Relaxed crystal structures

Mn2Al3 (I4/mmm), relaxed in r2SCAN:
{"group": "I4/mmm", "cell": {"a": 2.773, "c": 18.456}, "sites": [["Mn", "4e", 0, 0, 0.4026], ["Al", "2a", 0, 0, 0], ["Al", "4e", 0, 0, 0.1928]]}

Mn4Al7 (I4/mmm), relaxed in r2SCAN:
{"group": "I4/mmm", "cell": {"a": 2.779, "c": 41.015}, "sites": [["Mn", "4e", 0, 0, 0.4563], ["Mn", "4e", 0, 0, 0.3695], ["Al", "2a", 0, 0, 0], ["Al", "4e", 0, 0, 0.0871], ["Al", "4e", 0, 0, 0.1742], ["Al", "4e", 0, 0, 0.2752]]}

Mn2Al5 (Cmcm), relaxed in r2SCAN:
{"group": "Cmcm", "cell": {"a": 3.896, "b": 27.149, "c": 3.882}, "sites": [["Mn", "4c", 0, 0.2498, 0.25], ["Mn", "4c", 0, 0.1113, 0.25], ["Al", "4c", 0, 0.3888, 0.25], ["Al", "4c", 0, 0.5381, 0.25], ["Al", "4c", 0, 0.9602, 0.25], ["Al", "4c", 0, 0.684, 0.25], ["Al", "4c", 0, 0.8159, 0.25]]}

Mn2GaAl3B2 (Pmmn), relaxed in r2SCAN:
{"group": "Pmmn", "origin": 2, "cell": {"a": 2.854, "b": 5.591, "c": 12.051}, "sites": [["Mn", "2a", 0.25, 0.25, 0.0985], ["Mn", "2b", 0.25, 0.75, 0.0983], ["Ga", "2a", 0.25, 0.25, 0.4011], ["Al", "2b", 0.25, 0.75, 0.4023], ["Al", "4e", 0.25, 0.0012, 0.7654], ["B", "4e", 0.25, 0.0001, 0.9599]]}
